Relaxed crystal structures

TaReGe (Ima2), relaxed in r2SCAN:
{"group": "Ima2", "cell": {"a": 7.126, "b": 11.621, "c": 6.774}, "sites": [["Ta", "4b", 0.25, -0.0014, 0.585], ["Ta", "4b", 0.25, 0.3074, 0.6987], ["Ta", "4b", 0.25, 0.7202, 0.7168], ["Re", "4a", 0, 0, 0.2468], ["Re", "8c", 0.0403, 0.1268, 0.8689], ["Ge", "8c", 0.0051, 0.3325, -0.0017], ["Ge", "4b", 0.25, 0.9661, 0.985]]}

HfOsGe (Ima2), relaxed in r2SCAN:
{"group": "Ima2", "cell": {"a": 7.492, "b": 11.585, "c": 6.734}, "sites": [["Hf", "4b", 0.25, -0.0017, 0.585], ["Hf", "4b", 0.25, 0.304, 0.7051], ["Hf", "4b", 0.25, 0.7237, 0.7356], ["Os", "4a", 0, 0, 0.2512], ["Os", "8c", 0.0322, 0.1241, 0.8803], ["Ge", "8c", 0.0062, 0.3327, 0.0063], ["Ge", "4b", 0.25, 0.9693, 0.9969]]}

HfOsGe (Pnma), relaxed in r2SCAN:
{"group": "Pnma", "cell": {"a": 6.356, "b": 4.119, "c": 7.571}, "sites": [["Hf", "4c", 0.0192, 0.25, 0.6824], ["Os", "4c", 0.1681, 0.25, 0.0531], ["Ge", "4c", 0.2836, 0.25, 0.3727]]}

Ta3VOs2Ge3 (Ima2), relaxed in r2SCAN:
{"group": "Ima2", "cell": {"a": 7.114, "b": 11.524, "c": 6.706}, "sites": [["Ta", "4b", 0.25, -0.0014, 0.585], ["Ta", "4b", 0.25, 0.3117, 0.7113], ["Ta", "4b", 0.25, 0.7165, 0.7318], ["V", "4a", 0, 0, 0.2539], ["Os", "8c", 0.0422, 0.1271, 0.8791], ["Ge", "8c", 0.0058, 0.3333, 0.0072], ["Ge", "4b", 0.25, 0.9652, 0.9945]]}

Ta2WOsGe2 (C2), relaxed in r2SCAN:
{"group": "I2", "cell": {"a": 11.594, "b": 6.799, "c": 7.193, "beta": 89.96}, "sites": [["Ta", "4c", 0.9991, 0.585, 0.2521], ["Ta", "4c", 0.3076, 0.701, 0.2573], ["Ta", "4c", 0.7221, 0.72, 0.2666], ["W", "2a", 0, 0.252, 0], ["Os", "2b", 0, 0.2484, 0.5], ["Os", "4c", 0.1264, 0.8717, 0.0495], ["W", "4c", 0.1248, 0.868, 0.4623], ["Ge", "4c", 0.3323, -0.0101, 0.0045], ["Ge", "4c", 0.3312, 0.0108, 0.4947], ["Ge", "4c", 0.9633, 0.989, 0.2442]]}

Ta4Os2Ge3 (Ima2), relaxed in r2SCAN:
{"group": "Ima2", "cell": {"a": 7.139, "b": 11.64, "c": 6.845}, "sites": [["Ta", "4b", 0.25, 0.0005, 0.588], ["Ta", "4b", 0.25, 0.3095, 0.7141], ["Ta", "4b", 0.25, 0.7136, 0.7341], ["Ta", "4a", 0, 0, 0.2497], ["Os", "8c", 0.0451, 0.128, 0.878], ["Ge", "8c", 0.0053, 0.3308, 0.012], ["Ge", "4b", 0.25, 0.961, 0.9776]]}

Ta4Os2Ge3 (Amm2), relaxed in r2SCAN:
{"group": "Amm2", "cell": {"a": 3.669, "b": 11.436, "c": 6.817}, "sites": [["Ta", "2b", 0.5, 0, 0.588], ["Ta", "4e", 0.5, 0.2976, 0.7176], ["Ta", "2a", 0, 0, 0.2456], ["Os", "4d", 0, 0.1265, 0.8733], ["Ge", "4d", 0, 0.3309, 0.0087], ["Ge", "2b", 0.5, 0, 0.982]]}

Ta3VOs2Ge3 (Amm2), relaxed in r2SCAN:
{"group": "Amm2", "cell": {"a": 3.683, "b": 11.339, "c": 6.606}, "sites": [["Ta", "2b", 0.5, 0, 0.585], ["Ta", "4e", 0.5, 0.2948, 0.7149], ["V", "2a", 0, 0, 0.2482], ["Os", "4d", 0, 0.1247, 0.8782], ["Ge", "4d", 0, 0.3345, 0.0025], ["Ge", "2b", 0.5, 0, 1.0002]]}
